Relaxed structures from a DFT study of WCl4 adsorbed on Si-terminated tetragonal WSi2(112) precovered with 14.5 Si per nm²

They can include metastable forms and reference structures, such as a clean host or a free molecule. Learned potentials proposed many of the starting structures, and made any amorphous part.

A slab (Cl4Si78W25), relaxed in rev-vdW-DF2 with the first 48 atoms held:
107
Lattice="12.8777 0 0 -3.2607 9.6582 0 0 0 27.5" pbc="T T F"
Si 3.079 3.092 6
Si 9.518 3.092 6
Si -0.154 6.311 6
Si 6.285 6.311 6
Si 3.051 9.531 6
Si 9.49 9.531 6
Si 5.51 2.3 6.67
Si 11.949 2.3 6.67
Si 2.276 5.519 6.67
Si 8.715 5.519 6.67
Si -0.957 8.739 6.67
Si 5.482 8.739 6.67
W 1.479 1.485 7.322
W 7.918 1.485 7.322
W 4.685 4.705 7.322
W 11.124 4.705 7.322
W 1.451 7.924 7.322
W 7.89 7.924 7.322
Si 3.887 0.671 7.973
Si 10.326 0.671 7.973
Si 0.654 3.89 7.973
Si 7.093 3.89 7.973
Si 3.86 7.109 7.973
Si 10.299 7.109 7.973
Si 3.085 3.098 8.643
Si 9.524 3.098 8.643
Si -0.148 6.317 8.643
Si 6.29 6.317 8.643
Si 3.057 9.537 8.643
Si 9.496 9.537 8.643
W 5.493 2.283 9.294
W 11.932 2.283 9.294
W 2.26 5.503 9.294
W 8.699 5.503 9.294
W -0.973 8.722 9.294
W 5.465 8.722 9.294
Si 1.462 1.468 9.946
Si 7.901 1.468 9.946
Si 4.668 4.688 9.946
Si 11.107 4.688 9.946
Si 1.435 7.907 9.946
Si 7.874 7.907 9.946
Si 3.893 0.676 10.616
Si 10.332 0.676 10.616
Si 0.66 3.896 10.616
Si 7.099 3.896 10.616
Si 3.866 7.115 10.616
Si 10.304 7.115 10.616
W 9.49 9.538 11.238
W 3.081 3.091 11.336
W 9.518 3.084 11.259
W -0.165 6.324 11.272
W 6.289 6.317 11.323
W 3.04 9.521 11.308
Si 5.501 2.257 11.906
Si 11.913 2.294 11.884
Si 2.267 5.503 11.922
Si 8.715 5.5 11.886
Si 5.472 8.714 11.918
Si -1.025 8.743 11.954
Si 7.949 7.987 12.511
Si 1.463 1.459 12.595
Si 4.687 4.699 12.635
Si 11.094 4.698 12.634
Si 7.925 1.459 12.696
Si 1.423 7.931 12.723
W 10.356 0.68 13.248
W 0.65 3.942 13.202
W 7.147 3.862 13.177
W 3.869 0.711 13.309
W 3.862 7.113 13.285
W 10.293 7.087 13.264
Si -0.225 6.31 13.811
Si 9.579 3.104 13.851
Si 6.327 6.215 13.905
Si 3.026 9.501 13.914
Si 2.928 3.086 14.06
Si -0.446 1.815 14.287
Si 5.383 2.659 14.496
Si 8.707 5.479 14.476
Si 5.347 9.025 14.501
Si 2.011 5.848 14.569
Si -1.014 8.76 14.592
Si 8.542 8.554 14.785
Si -0.537 4.122 15.526
Si 4.758 6.005 15.66
Si 2.8 1.319 15.808
Si 7.794 3.265 15.782
Si 10.804 6.011 15.789
Si 0.46 0.327 15.915
Si 9.611 1.412 15.851
Si 5.044 0.417 15.959
Si 7.1 7.12 16.128
Si 3.835 3.872 16.243
Si 3.443 7.876 16.217
Si -0.43 7.589 16.575
Si 11.816 2.113 16.686
Si 5.716 2.515 16.937
Si 8.653 5.346 16.905
Si 1.633 6.428 16.895
Si 5.545 8.902 16.905
Si 1.335 4.01 17.096
W 1.118 1.504 17.98
Cl -0.991 8.692 18.384
Cl 0.276 3.74 19.086
Cl 3.068 2.108 19.157
Cl 12.622 0.565 19.602

A slab (Cl4Si78W25, net moment 0.8 μB), relaxed in rev-vdW-DF2 with the first 48 atoms held:
107
Lattice="12.8777 0 0 -3.2607 9.6582 0 0 0 27.5" pbc="T T F"
Si 3.079 3.092 6
Si 9.518 3.092 6
Si -0.154 6.311 6
Si 6.285 6.311 6
Si 3.051 9.531 6
Si 9.49 9.531 6
Si 5.51 2.3 6.67
Si 11.949 2.3 6.67
Si 2.276 5.519 6.67
Si 8.715 5.519 6.67
Si -0.957 8.739 6.67
Si 5.482 8.739 6.67
W 1.479 1.485 7.322
W 7.918 1.485 7.322
W 4.685 4.705 7.322
W 11.124 4.705 7.322
W 1.451 7.924 7.322
W 7.89 7.924 7.322
Si 3.887 0.671 7.973
Si 10.326 0.671 7.973
Si 0.654 3.89 7.973
Si 7.093 3.89 7.973
Si 3.86 7.109 7.973
Si 10.299 7.109 7.973
Si 3.085 3.098 8.643
Si 9.524 3.098 8.643
Si -0.148 6.317 8.643
Si 6.29 6.317 8.643
Si 3.057 9.537 8.643
Si 9.496 9.537 8.643
W 5.493 2.283 9.294
W 11.932 2.283 9.294
W 2.26 5.503 9.294
W 8.699 5.503 9.294
W -0.973 8.722 9.294
W 5.465 8.722 9.294
Si 1.462 1.468 9.946
Si 7.901 1.468 9.946
Si 4.668 4.688 9.946
Si 11.107 4.688 9.946
Si 1.435 7.907 9.946
Si 7.874 7.907 9.946
Si 3.893 0.676 10.616
Si 10.332 0.676 10.616
Si 0.66 3.896 10.616
Si 7.099 3.896 10.616
Si 3.866 7.115 10.616
Si 10.304 7.115 10.616
W 9.49 9.533 11.233
W 3.08 3.09 11.326
W 9.511 3.09 11.263
W -0.152 6.322 11.286
W 6.288 6.313 11.336
W 3.049 9.512 11.314
Si 5.507 2.269 11.896
Si 11.93 2.286 11.897
Si 2.267 5.489 11.911
Si 8.723 5.498 11.895
Si -1.037 8.749 11.941
Si 5.476 8.713 11.9
Si 7.967 7.983 12.542
Si 1.445 1.456 12.623
Si 7.923 1.445 12.697
Si 4.706 4.678 12.66
Si 11.107 4.68 12.651
Si 1.444 7.931 12.666
W 3.891 0.713 13.229
W 10.373 0.699 13.205
W 0.651 3.918 13.201
W 7.137 3.857 13.223
W 3.867 7.101 13.319
W 10.329 7.088 13.257
Si 9.591 3.107 13.843
Si -0.194 6.236 13.844
Si 6.344 6.232 13.917
Si 3.004 3.128 14.012
Si 3.005 9.534 13.97
Si -0.485 1.817 14.42
Si 5.583 2.281 14.499
Si 8.736 5.503 14.497
Si 2.151 5.62 14.539
Si -0.632 8.535 14.495
Si 5.469 9.01 14.455
Si 8.815 8.768 14.713
Si 2.664 1.28 15.536
Si -0.372 4.166 15.719
Si 4.777 6.077 15.692
Si 9.732 1.474 15.791
Si 7.854 3.291 15.814
Si 10.794 6.071 15.844
Si 7.221 7.258 16.023
Si 3.535 8.086 16
Si 3.805 3.921 16.209
Si 0.499 0.459 16.267
Si -1.25 8.174 16.737
Si 1.688 4.957 16.796
Si 11.793 2.167 16.939
Si 5.666 2.488 16.859
Si 8.649 5.404 16.93
Si 5.624 8.985 16.87
Si 4.177 0.631 17.269
Si 1.704 7.243 17.283
W 0.054 8.427 18.811
Cl 3.419 1.236 19.3
Cl 2.483 8.014 19.313
Cl -0.197 6.145 19.377
Cl -2.102 8.685 19.659

A slab (Cl4Si78W25, net moment 0.6 μB), relaxed in rev-vdW-DF2 with the first 48 atoms held:
107
Lattice="12.8777 0 0 -3.2607 9.6582 0 0 0 27.5" pbc="T T F"
Si 3.079 3.092 6
Si 9.518 3.092 6
Si -0.154 6.311 6
Si 6.285 6.311 6
Si 3.051 9.531 6
Si 9.49 9.531 6
Si 5.51 2.3 6.67
Si 11.949 2.3 6.67
Si 2.276 5.519 6.67
Si 8.715 5.519 6.67
Si -0.957 8.739 6.67
Si 5.482 8.739 6.67
W 1.479 1.485 7.322
W 7.918 1.485 7.322
W 4.685 4.705 7.322
W 11.124 4.705 7.322
W 1.451 7.924 7.322
W 7.89 7.924 7.322
Si 3.887 0.671 7.973
Si 10.326 0.671 7.973
Si 0.654 3.89 7.973
Si 7.093 3.89 7.973
Si 3.86 7.109 7.973
Si 10.299 7.109 7.973
Si 3.085 3.098 8.643
Si 9.524 3.098 8.643
Si -0.148 6.317 8.643
Si 6.29 6.317 8.643
Si 3.057 9.537 8.643
Si 9.496 9.537 8.643
W 5.493 2.283 9.294
W 11.932 2.283 9.294
W 2.26 5.503 9.294
W 8.699 5.503 9.294
W -0.973 8.722 9.294
W 5.465 8.722 9.294
Si 1.462 1.468 9.946
Si 7.901 1.468 9.946
Si 4.668 4.688 9.946
Si 11.107 4.688 9.946
Si 1.435 7.907 9.946
Si 7.874 7.907 9.946
Si 3.893 0.676 10.616
Si 10.332 0.676 10.616
Si 0.66 3.896 10.616
Si 7.099 3.896 10.616
Si 3.866 7.115 10.616
Si 10.304 7.115 10.616
W 9.486 9.538 11.237
W 3.077 3.093 11.332
W 9.515 3.083 11.267
W -0.164 6.32 11.291
W 6.287 6.316 11.338
W 3.044 9.515 11.306
Si 5.503 2.259 11.889
Si 11.918 2.294 11.89
Si 2.262 5.501 11.932
Si 8.713 5.501 11.89
Si -1.029 8.738 11.924
Si 5.471 8.712 11.918
Si 7.952 7.991 12.538
Si 1.441 1.459 12.595
Si 4.691 4.708 12.629
Si 7.928 1.46 12.675
Si 11.1 4.69 12.65
Si 1.431 7.927 12.689
W 0.64 3.94 13.23
W 7.132 3.86 13.187
W 3.873 0.702 13.258
W 10.363 0.695 13.254
W 3.857 7.117 13.302
W 10.299 7.089 13.272
Si 9.56 3.116 13.85
Si -0.226 6.298 13.844
Si 6.343 6.227 13.936
Si 3.026 9.511 13.913
Si 2.958 3.087 13.966
Si -0.468 1.819 14.346
Si 5.434 2.546 14.476
Si 8.729 5.456 14.488
Si -0.996 8.724 14.529
Si 5.371 9.023 14.49
Si 2 5.864 14.609
Si 8.704 8.647 14.775
Si 2.796 1.288 15.601
Si -0.481 4.071 15.637
Si 4.775 5.976 15.676
Si 9.487 1.437 15.832
Si 7.708 3.279 15.795
Si 10.814 5.993 15.846
Si 4.967 0.355 15.986
Si 0.548 0.508 16.039
Si 3.815 3.833 16.15
Si 7.172 7.194 16.095
Si 3.492 7.894 16.112
Si -0.498 7.702 16.594
Si 11.615 2.07 16.749
Si 5.653 2.468 16.947
Si 1.584 4.368 16.933
Si 8.624 5.347 16.915
Si 5.539 8.913 16.91
Si 1.62 6.697 16.982
W -0.015 0.795 18.448
Cl -1.115 9.029 18.458
Cl 1.496 2.677 18.766
Cl 8.573 8.417 18.796
Cl 11.3 1.846 19.8

A slab (Cl4Si78W25, net moment 0.7 μB), relaxed in rev-vdW-DF2 with the first 48 atoms held:
107
Lattice="12.8777 0 0 -3.2607 9.6582 0 0 0 27.5" pbc="T T F"
Si 3.079 3.092 6
Si 9.518 3.092 6
Si -0.154 6.311 6
Si 6.285 6.311 6
Si 3.051 9.531 6
Si 9.49 9.531 6
Si 5.51 2.3 6.67
Si 11.949 2.3 6.67
Si 2.276 5.519 6.67
Si 8.715 5.519 6.67
Si -0.957 8.739 6.67
Si 5.482 8.739 6.67
W 1.479 1.485 7.322
W 7.918 1.485 7.322
W 4.685 4.705 7.322
W 11.124 4.705 7.322
W 1.451 7.924 7.322
W 7.89 7.924 7.322
Si 3.887 0.671 7.973
Si 10.326 0.671 7.973
Si 0.654 3.89 7.973
Si 7.093 3.89 7.973
Si 3.86 7.109 7.973
Si 10.299 7.109 7.973
Si 3.085 3.098 8.643
Si 9.524 3.098 8.643
Si -0.148 6.317 8.643
Si 6.29 6.317 8.643
Si 3.057 9.537 8.643
Si 9.496 9.537 8.643
W 5.493 2.283 9.294
W 11.932 2.283 9.294
W 2.26 5.503 9.294
W 8.699 5.503 9.294
W -0.973 8.722 9.294
W 5.465 8.722 9.294
Si 1.462 1.468 9.946
Si 7.901 1.468 9.946
Si 4.668 4.688 9.946
Si 11.107 4.688 9.946
Si 1.435 7.907 9.946
Si 7.874 7.907 9.946
Si 3.893 0.676 10.616
Si 10.332 0.676 10.616
Si 0.66 3.896 10.616
Si 7.099 3.896 10.616
Si 3.866 7.115 10.616
Si 10.304 7.115 10.616
W 9.487 9.534 11.232
W 3.084 3.08 11.335
W 9.506 3.091 11.264
W -0.159 6.323 11.276
W 6.303 6.311 11.324
W 3.045 9.526 11.251
Si 5.501 2.252 11.927
Si 11.918 2.279 11.912
Si 2.277 5.486 11.902
Si 8.712 5.508 11.899
Si 5.464 8.72 11.913
Si -1.034 8.748 11.954
Si 1.456 1.462 12.614
Si 1.48 7.963 12.626
Si 7.949 7.995 12.563
Si 7.904 1.452 12.654
Si 4.707 4.677 12.666
Si 11.097 4.684 12.657
W 3.897 0.693 13.243
W 10.341 0.708 13.231
W 0.65 3.925 13.192
W 7.132 3.856 13.239
W 3.876 7.123 13.195
W 10.332 7.099 13.267
Si 9.567 3.113 13.839
Si -0.196 6.243 13.817
Si 6.316 6.221 13.941
Si 2.978 3.173 14.036
Si -0.502 1.831 14.429
Si 5.276 9.079 14.433
Si 2.829 9.289 14.428
Si 5.682 2.146 14.511
Si 8.758 5.494 14.495
Si 2.13 5.78 14.475
Si -0.641 8.52 14.537
Si 8.812 8.772 14.726
Si 2.635 1.254 15.466
Si 4.603 6.265 15.608
Si -0.399 4.214 15.697
Si 9.758 1.514 15.808
Si 7.834 3.33 15.842
Si 10.802 6.137 15.865
Si 7.246 7.273 15.996
Si 3.804 4.079 16.166
Si 0.493 0.477 16.269
Si 3.53 8.179 16.585
Si 1.636 5.094 16.684
Si -1.11 8.204 16.85
Si 5.732 9.021 16.829
Si 11.81 2.225 16.934
Si 5.601 2.615 16.857
Si 8.653 5.449 16.928
Si 4.08 0.828 17.296
Si 1.68 7.21 17.72
Cl 2.611 1.438 18.911
W 0.181 8.72 18.992
Cl 1.069 6.567 19.869
Cl 5.329 0.008 20.023
Cl -1.814 8.158 20.02

A slab (Cl4Si78W25, net moment 0.9 μB), relaxed in rev-vdW-DF2 with the first 48 atoms held:
107
Lattice="12.8777 0 0 -3.2607 9.6582 0 0 0 27.5" pbc="T T F"
Si 3.079 3.092 6
Si 9.518 3.092 6
Si -0.154 6.311 6
Si 6.285 6.311 6
Si 3.051 9.531 6
Si 9.49 9.531 6
Si 5.51 2.3 6.67
Si 11.949 2.3 6.67
Si 2.276 5.519 6.67
Si 8.715 5.519 6.67
Si -0.957 8.739 6.67
Si 5.482 8.739 6.67
W 1.479 1.485 7.322
W 7.918 1.485 7.322
W 4.685 4.705 7.322
W 11.124 4.705 7.322
W 1.451 7.924 7.322
W 7.89 7.924 7.322
Si 3.887 0.671 7.973
Si 10.326 0.671 7.973
Si 0.654 3.89 7.973
Si 7.093 3.89 7.973
Si 3.86 7.109 7.973
Si 10.299 7.109 7.973
Si 3.085 3.098 8.643
Si 9.524 3.098 8.643
Si -0.148 6.317 8.643
Si 6.29 6.317 8.643
Si 3.057 9.537 8.643
Si 9.496 9.537 8.643
W 5.493 2.283 9.294
W 11.932 2.283 9.294
W 2.26 5.503 9.294
W 8.699 5.503 9.294
W -0.973 8.722 9.294
W 5.465 8.722 9.294
Si 1.462 1.468 9.946
Si 7.901 1.468 9.946
Si 4.668 4.688 9.946
Si 11.107 4.688 9.946
Si 1.435 7.907 9.946
Si 7.874 7.907 9.946
Si 3.893 0.676 10.616
Si 10.332 0.676 10.616
Si 0.66 3.896 10.616
Si 7.099 3.896 10.616
Si 3.866 7.115 10.616
Si 10.304 7.115 10.616
W 9.493 9.533 11.236
W 3.084 3.086 11.315
W 9.508 3.087 11.264
W -0.157 6.328 11.303
W 6.288 6.309 11.326
W 3.033 9.517 11.298
Si 5.49 2.256 11.9
Si 11.929 2.286 11.893
Si 2.264 5.491 11.931
Si 8.714 5.498 11.891
Si -1.021 8.735 11.941
Si 5.476 8.72 11.898
Si 7.961 8.001 12.55
Si 1.452 1.473 12.58
Si 4.679 4.707 12.617
Si 7.934 1.468 12.693
Si 11.108 4.682 12.66
Si 1.426 7.934 12.688
W 10.366 0.705 13.201
W 0.652 3.921 13.195
W 7.115 3.866 13.218
W 3.862 0.696 13.332
W 3.87 7.12 13.298
W 10.303 7.091 13.267
Si 9.571 3.119 13.848
Si -0.211 6.275 13.885
Si 6.357 6.252 13.895
Si 3.126 9.538 13.863
Si 2.846 2.998 14.136
Si -0.528 1.9 14.402
Si 5.355 2.593 14.459
Si 8.71 5.494 14.497
Si -1.064 8.764 14.538
Si 5.512 8.994 14.465
Si 2.068 5.723 14.562
Si 8.781 8.723 14.789
Si 4.96 0.351 15.727
Si -0.412 4.116 15.678
Si 4.856 6.083 15.689
Si 9.672 1.488 15.782
Si 7.779 3.268 15.826
Si 10.842 5.974 15.82
Si 2.6 1.285 15.901
Si 3.505 8.036 15.892
Si 7.195 7.242 16.047
Si 0.322 0.636 16.168
Si 3.874 3.997 16.157
Si -0.571 7.71 16.59
Si 1.706 4.779 16.82
Si 5.617 2.475 16.926
Si 8.65 5.382 16.915
Si 5.544 8.989 16.869
Si 11.643 2.253 17.011
Si 1.657 7.092 17.034
W 4.051 0.855 17.992
Cl 2.196 2.304 18.519
Cl -1.163 8.615 18.492
Cl 2.088 8.49 18.77
Cl 4.644 1.433 20.213

A slab (Si78W24), relaxed in rev-vdW-DF2 with the first 48 atoms held:
102
Lattice="12.8777 0 0 -3.2607 9.6582 0 0 0 27.5" pbc="T T F"
Si 3.079 3.092 6
Si 9.518 3.092 6
Si -0.154 6.311 6
Si 6.285 6.311 6
Si 3.051 9.531 6
Si 9.49 9.531 6
Si 5.51 2.3 6.67
Si 11.949 2.3 6.67
Si 2.276 5.519 6.67
Si 8.715 5.519 6.67
Si -0.957 8.739 6.67
Si 5.482 8.739 6.67
W 1.479 1.485 7.322
W 7.918 1.485 7.322
W 4.685 4.705 7.322
W 11.124 4.705 7.322
W 1.451 7.924 7.322
W 7.89 7.924 7.322
Si 3.887 0.671 7.973
Si 10.326 0.671 7.973
Si 0.654 3.89 7.973
Si 7.093 3.89 7.973
Si 3.86 7.109 7.973
Si 10.299 7.109 7.973
Si 3.085 3.098 8.643
Si 9.524 3.098 8.643
Si -0.148 6.317 8.643
Si 6.29 6.317 8.643
Si 3.057 9.537 8.643
Si 9.496 9.537 8.643
W 5.493 2.283 9.294
W 11.932 2.283 9.294
W 2.26 5.503 9.294
W 8.699 5.503 9.294
W -0.973 8.722 9.294
W 5.465 8.722 9.294
Si 1.462 1.468 9.946
Si 7.901 1.468 9.946
Si 4.668 4.688 9.946
Si 11.107 4.688 9.946
Si 1.435 7.907 9.946
Si 7.874 7.907 9.946
Si 3.893 0.676 10.616
Si 10.332 0.676 10.616
Si 0.66 3.896 10.616
Si 7.099 3.896 10.616
Si 3.866 7.115 10.616
Si 10.304 7.115 10.616
W 9.483 9.534 11.237
W 3.08 3.091 11.341
W 9.516 3.079 11.269
W -0.159 6.324 11.268
W 6.296 6.312 11.319
W 3.047 9.523 11.272
Si 5.492 2.26 11.915
Si 11.923 2.269 11.921
Si 2.274 5.504 11.912
Si 8.717 5.512 11.89
Si -1.027 8.757 11.942
Si 5.458 8.712 11.963
Si 1.454 1.466 12.62
Si 11.114 4.692 12.634
Si 1.462 7.967 12.636
Si 7.944 7.986 12.555
Si 7.918 1.439 12.654
Si 4.694 4.692 12.657
W 0.651 3.927 13.192
W 7.145 3.853 13.218
W 3.861 7.129 13.207
W 10.335 7.102 13.23
W 3.882 0.709 13.25
W 10.345 0.666 13.268
Si 9.569 3.163 13.808
Si -0.188 6.268 13.796
Si 6.294 6.156 13.921
Si 2.976 3.157 14.034
Si 2.836 9.311 14.322
Si -0.465 1.84 14.439
Si 5.704 2.148 14.492
Si 8.685 5.605 14.486
Si 2.112 5.802 14.545
Si -0.736 8.556 14.553
Si 5.252 9.12 14.612
Si 8.831 8.762 14.747
Si 2.681 1.292 15.56
Si 4.68 6.5 15.636
Si 9.83 1.672 15.664
Si -0.358 4.158 15.663
Si 7.87 3.345 15.766
Si 10.834 6.025 15.772
Si 7.324 7.131 15.991
Si 3.853 4.266 16.06
Si 0.509 0.499 16.266
Si 2.79 8.77 16.718
Si 1.647 4.936 16.819
Si 1.121 7.196 16.848
Si 4.634 0.929 16.9
Si 5.677 2.95 16.902
Si 8.724 5.346 16.927
Si -1.13 8.002 16.877
Si 11.816 2.232 16.986
Si 5.235 8.453 16.978
